Relaxed surfaces of CdP2 (P41212)

Miller indices refer to the conventional cell with roughly a = 5.3 Å, c = 19.7 Å. A slab's termination, or an adsorbate's site, needn't be the most stable one. Unless it was free, the lattice is the bulk crystal's, which may come from another functional.

A (001) slab (8 Cd and 16 P atoms), relaxed in r2SCAN+rVV10:
24
Lattice="5.29 0 0 0 5.29 0 0 0 32.2642" pbc="T T F"
P 4.123 1.399 7.336
Cd 0.682 3.13 7.599
P 2.843 2.506 8.697
P 5.158 5.271 8.709
P 3.701 4.173 9.891
Cd 1.86 0.664 10.237
Cd 4.658 3.48 12.135
P 1.166 1.649 12.47
P 0.137 0.143 13.643
P 2.783 2.558 13.672
P 3.811 1.052 14.844
Cd 2.012 4.514 15.179
Cd 4.514 2.012 17.085
P 1.052 3.811 17.42
P 0.143 0.137 18.621
P 2.558 2.783 18.593
P 1.649 1.166 19.794
Cd 3.48 4.658 20.13
Cd 0.664 1.86 22.027
P 4.173 3.701 22.373
P 2.506 2.843 23.567
P 5.271 5.158 23.555
Cd 3.13 0.682 24.665
P 1.399 4.123 24.928

A (112) slab (24 Cd and 48 P atoms), relaxed in r2SCAN+rVV10:
72
Lattice="7.4811 0 0 0 21.1538 0 0 0 23.6136" pbc="T T F"
P 3.481 14.695 7.113
P 0.056 14.733 7.441
P 3.984 20.994 7.489
P 3.471 10.668 7.553
P 3.634 4.245 7.702
P 0.071 4.319 7.68
P 1.938 5.351 7.82
Cd 5.452 16.044 7.946
Cd 6.219 0.623 8.234
P 5.77 8.113 8.152
P 1.909 15.551 8.245
Cd 1.204 11.149 8.469
Cd 2.97 1.894 8.587
Cd 4.516 12.733 8.64
Cd 1.829 18.024 8.61
P 0.375 2.45 8.764
Cd 5.556 5.647 8.78
P 7.103 13.079 8.81
P 4.037 9.154 8.996
P 3.779 19.551 9.097
P 7.469 8.959 9.237
P 5.509 18.212 9.235
P 7.29 19.458 9.16
Cd 2.064 7.486 9.267
Cd 1.95 15.213 10.85
P 7.322 2.921 10.87
P 7.466 13.563 10.913
P 3.765 2.825 10.971
P 5.536 4.145 10.982
P 3.931 13.576 11.048
P 0.337 19.973 11.264
P 7.165 9.346 11.355
Cd 2.89 20.319 11.402
Cd 4.608 9.689 11.484
Cd 5.541 17.046 11.575
P 1.973 6.632 11.761
P 5.714 14.516 11.852
Cd 1.8 4.102 12.039
Cd 0.868 11.458 12.13
Cd 6.63 0.829 12.211
P 4.078 1.175 12.349
P 3.424 11.801 12.259
P 0.19 7.572 12.565
P 1.796 17.003 12.631
P 0.025 18.323 12.643
P 3.726 7.585 12.7
P 3.582 18.227 12.744
Cd 5.691 5.935 12.764
Cd 5.805 13.662 14.346
P 1.768 2.935 14.379
P 3.728 12.189 14.377
P 0.039 1.597 14.517
P 3.55 1.69 14.454
P 0.296 11.994 14.618
P 3.363 8.069 14.804
Cd 1.816 15.501 14.834
P 4.115 18.698 14.849
Cd 5.569 3.124 15.003
Cd 0.775 8.415 14.973
Cd 6.711 19.254 15.027
Cd 4.944 9.999 15.145
P 5.649 5.596 15.369
Cd 2.479 20.525 15.38
P 2.029 13.035 15.461
Cd 1.711 5.104 15.667
P 5.678 15.797 15.793
P 3.811 16.829 15.934
P 7.375 16.903 15.911
P 0.244 0.154 16.124
P 7.212 10.479 16.06
P 3.797 6.415 16.172
P 7.221 6.453 16.501

A (110) slab (24 Cd and 48 P atoms), relaxed in r2SCAN+rVV10:
72
Lattice="7.4811 0 0 0 19.7868 0 0 0 26.284" pbc="T T F"
P 5.577 8.527 7.545
P 1.904 11.26 7.545
P 3.804 7.316 7.667
P 7.253 7.404 7.713
P 0.228 12.383 7.713
P 3.677 12.471 7.667
Cd 1.818 8.801 8.265
Cd 5.664 10.985 8.265
P 0.266 3.271 9.082
P 7.215 16.515 9.082
Cd 6.714 5.545 9.475
P 4.13 6.153 9.476
P 3.351 13.634 9.476
Cd 0.767 14.242 9.475
Cd 2.442 4.324 9.563
Cd 5.039 15.462 9.563
P 1.803 8.576 10.885
P 5.678 11.21 10.885
Cd 5.579 0.993 11.067
P 0.064 2.538 11.134
P 7.417 17.249 11.134
Cd 1.902 18.793 11.067
P 3.6 7.41 11.231
P 3.882 12.377 11.231
P 3.587 2.537 11.256
P 0.036 7.311 11.348
P 7.445 12.476 11.348
P 3.894 17.25 11.256
P 1.824 1.372 11.743
P 5.657 18.415 11.743
Cd 5.566 8.893 11.962
Cd 1.915 10.894 11.962
P 4.132 3.679 13.084
Cd 6.698 3.992 13.059
Cd 0.783 15.795 13.059
P 3.349 16.108 13.084
Cd 2.958 5.902 13.225
P 0.392 6.214 13.2
P 7.089 13.573 13.2
Cd 4.523 13.885 13.225
Cd 1.826 1.001 14.322
Cd 5.655 18.786 14.322
P 5.564 8.521 14.541
P 1.917 11.265 14.541
P 3.777 2.583 14.936
P 3.704 17.204 14.936
P 7.327 7.356 15.028
P 0.154 12.43 15.028
P 7.34 2.484 15.053
P 0.141 17.303 15.053
P 3.805 7.355 15.15
Cd 1.839 8.9 15.217
Cd 5.642 10.887 15.217
P 3.676 12.431 15.15
P 5.544 1.317 15.399
P 1.937 18.47 15.399
Cd 6.183 5.569 16.721
Cd 1.298 14.218 16.721
P 0.39 3.74 16.808
Cd 2.974 4.349 16.809
Cd 4.507 15.438 16.809
P 7.092 16.047 16.808
P 4.007 6.622 17.202
P 3.474 13.165 17.202
Cd 5.558 1.092 18.019
Cd 1.923 18.695 18.019
P 3.513 2.49 18.571
P 0.063 2.577 18.617
P 7.418 17.209 18.617
P 3.968 17.297 18.571
P 1.836 1.366 18.739
P 5.645 18.42 18.739

A (111) slab (24 Cd and 48 P atoms), relaxed in r2SCAN+rVV10 with the first 28 atoms held:
72
Lattice="7.4811 0 0 3.7406 20.1372 0 0 0 25.2151" pbc="T T F"
P 3.58 1.021 10.557
P 5.523 19.95 10.674
P 3.399 12.258 10.865
Cd 8.317 12.586 10.94
Cd 4.576 14.493 11.097
P 7.14 14.821 11.172
P 1.783 7.129 11.363
P 3.58 5.921 11.48
P 7.482 5.852 11.632
P 5.699 9.661 11.841
P 3.901 10.742 12.392
P 4.082 1.874 12.531
Cd 6.646 2.207 12.582
Cd 5.511 7.242 12.582
P 7.48 10.752 12.559
Cd 9.451 17.273 12.777
Cd 1.97 9.111 12.935
Cd 2.905 4.04 13.131
Cd 5.511 19.143 13.131
P 7.822 4.373 13.182
P 7.48 15.632 13.154
P 3.901 15.642 13.321
P 5.699 16.724 13.871
P 3.742 0.396 14.08
P 7.32 0.326 14.232
P 9.264 19.255 14.35
P 7.14 11.563 14.541
Cd 4.576 11.892 14.615
P 7.089 12.729 6.908
P 3.361 15.556 7.349
Cd 4.828 13.511 7.625
Cd 8.547 14.585 7.593
P 1.988 10.469 7.95
P 3.778 6.615 8.048
P 5.588 7.752 8.003
P 7.308 6.681 8.119
P 7.766 2.351 8.578
P 7.703 11.558 8.659
Cd 1.828 8.125 8.918
P 3.697 11.454 8.857
Cd 5.783 10 9.233
Cd 2.513 3.183 9.261
Cd 6.757 4.518 9.439
P 3.674 16.21 9.368
P 4.148 5.049 9.517
P 7.658 16.224 9.531
Cd 5.66 17.75 9.559
Cd 9.349 19.762 10.023
P 9.427 17.292 10.178
P 7.546 1.159 10.387
Cd 8.407 13.705 14.673
P 3.433 14.117 14.84
P 5.557 6.44 15.019
P 7.338 5.207 15.198
P 3.795 5.164 15.285
P 1.995 9.236 15.527
Cd 1.842 6.755 15.568
Cd 5.577 8.776 15.959
P 0.369 1.262 16.169
Cd 2.949 1.822 16.203
P 7.645 10.206 16.195
Cd 6.211 3.122 16.45
P 3.624 10.262 16.445
Cd 5.696 16.486 16.499
P 3.697 14.951 16.821
P 7.714 14.991 16.815
Cd 9.273 18.611 16.918
P 3.973 3.956 17.081
P 9.387 16.071 17.2
P 5.588 18.755 17.672
P 7.252 19.91 17.73
P 3.798 19.946 17.755

A (111) slab (24 Cd and 48 P atoms), relaxed in r2SCAN+rVV10 with the first 28 atoms held:
72
Lattice="7.4811 0 0 3.7406 20.1372 0 0 0 25.2151" pbc="T T F"
P 3.58 1.021 10.557
P 5.523 19.95 10.674
P 3.399 12.258 10.865
Cd 8.317 12.586 10.94
Cd 4.576 14.493 11.097
P 7.14 14.821 11.172
P 1.783 7.129 11.363
P 3.58 5.921 11.48
P 7.482 5.852 11.632
P 5.699 9.661 11.841
P 3.901 10.742 12.392
P 4.082 1.874 12.531
Cd 6.646 2.207 12.582
Cd 5.511 7.242 12.582
P 7.48 10.752 12.559
Cd 9.451 17.273 12.777
Cd 1.97 9.111 12.935
Cd 2.905 4.04 13.131
Cd 5.511 19.143 13.131
P 7.822 4.373 13.182
P 7.48 15.632 13.154
P 3.901 15.642 13.321
P 5.699 16.724 13.871
P 3.742 0.396 14.08
P 7.32 0.326 14.232
P 9.264 19.255 14.35
P 7.14 11.563 14.541
Cd 4.576 11.892 14.615
P 7.1 12.766 6.942
P 3.407 15.632 7.319
Cd 4.82 13.548 7.623
Cd 8.634 14.591 7.575
P 1.997 10.474 7.944
P 5.593 7.756 8.01
P 3.778 6.626 8.053
P 7.313 6.682 8.11
P 7.768 2.355 8.587
P 7.708 11.556 8.654
P 3.699 11.487 8.848
Cd 1.821 8.133 8.918
Cd 5.767 10.011 9.235
Cd 2.515 3.186 9.271
Cd 6.759 4.526 9.432
P 3.685 16.212 9.377
P 4.15 5.055 9.517
P 7.664 16.215 9.526
Cd 5.667 17.75 9.562
Cd 9.347 19.757 10.02
P 9.429 17.291 10.177
P 7.544 1.157 10.39
Cd 8.405 13.707 14.679
P 3.434 14.117 14.84
P 5.557 6.441 15.019
P 7.336 5.206 15.199
P 3.792 5.167 15.291
P 2.002 9.236 15.523
Cd 1.837 6.757 15.57
Cd 5.589 8.776 15.969
P 0.372 1.262 16.17
Cd 2.952 1.816 16.199
P 7.657 10.214 16.201
Cd 6.217 3.123 16.453
P 3.631 10.256 16.452
Cd 5.701 16.492 16.501
P 3.7 14.96 16.819
P 7.719 14.995 16.817
Cd 9.274 18.616 16.92
P 3.975 3.952 17.079
P 9.391 16.074 17.211
P 5.611 18.765 17.663
P 3.811 19.941 17.751
P 7.27 19.926 17.759

A (001) slab (16 Cd and 32 P atoms), relaxed in r2SCAN+rVV10 with the first 26 atoms held:
48
Lattice="5.29 0 0 0 5.29 0 0 0 52.051" pbc="T T F"
Cd 1.984 4.488 15.181
Cd 4.488 1.984 17.083
P 1.019 3.788 17.42
P 0.115 0.113 18.626
P 2.53 2.758 18.585
P 1.626 1.143 19.791
Cd 3.447 4.629 20.128
Cd 0.661 1.843 22.03
P 4.147 3.664 22.367
P 5.177 5.175 23.532
P 2.532 2.76 23.572
P 1.502 4.271 24.737
Cd 3.306 0.802 25.074
Cd 0.802 3.306 26.977
P 4.271 1.502 27.314
P 2.76 2.532 28.479
P 5.175 5.177 28.519
P 3.664 4.147 29.684
Cd 1.843 0.661 30.021
Cd 4.629 3.447 31.923
P 1.143 1.626 32.26
P 0.113 0.115 33.425
P 2.758 2.53 33.466
P 3.788 1.019 34.631
Cd 1.984 4.488 34.968
Cd 4.488 1.984 36.87
P 4.102 1.377 7.338
Cd 0.661 3.107 7.601
P 2.821 2.485 8.698
P 5.138 5.25 8.711
P 3.681 4.151 9.892
Cd 1.841 0.642 10.239
Cd 4.636 3.456 12.135
P 1.143 1.626 12.472
P 0.113 0.119 13.643
P 2.761 2.535 13.673
P 3.786 1.024 14.844
P 1.024 3.786 37.207
P 0.119 0.113 38.408
P 2.535 2.761 38.378
P 1.626 1.143 39.579
Cd 3.456 4.636 39.916
Cd 0.642 1.841 41.812
P 4.151 3.681 42.159
P 5.25 5.138 43.34
P 2.485 2.821 43.353
Cd 3.107 0.661 44.45
P 1.377 4.102 44.713
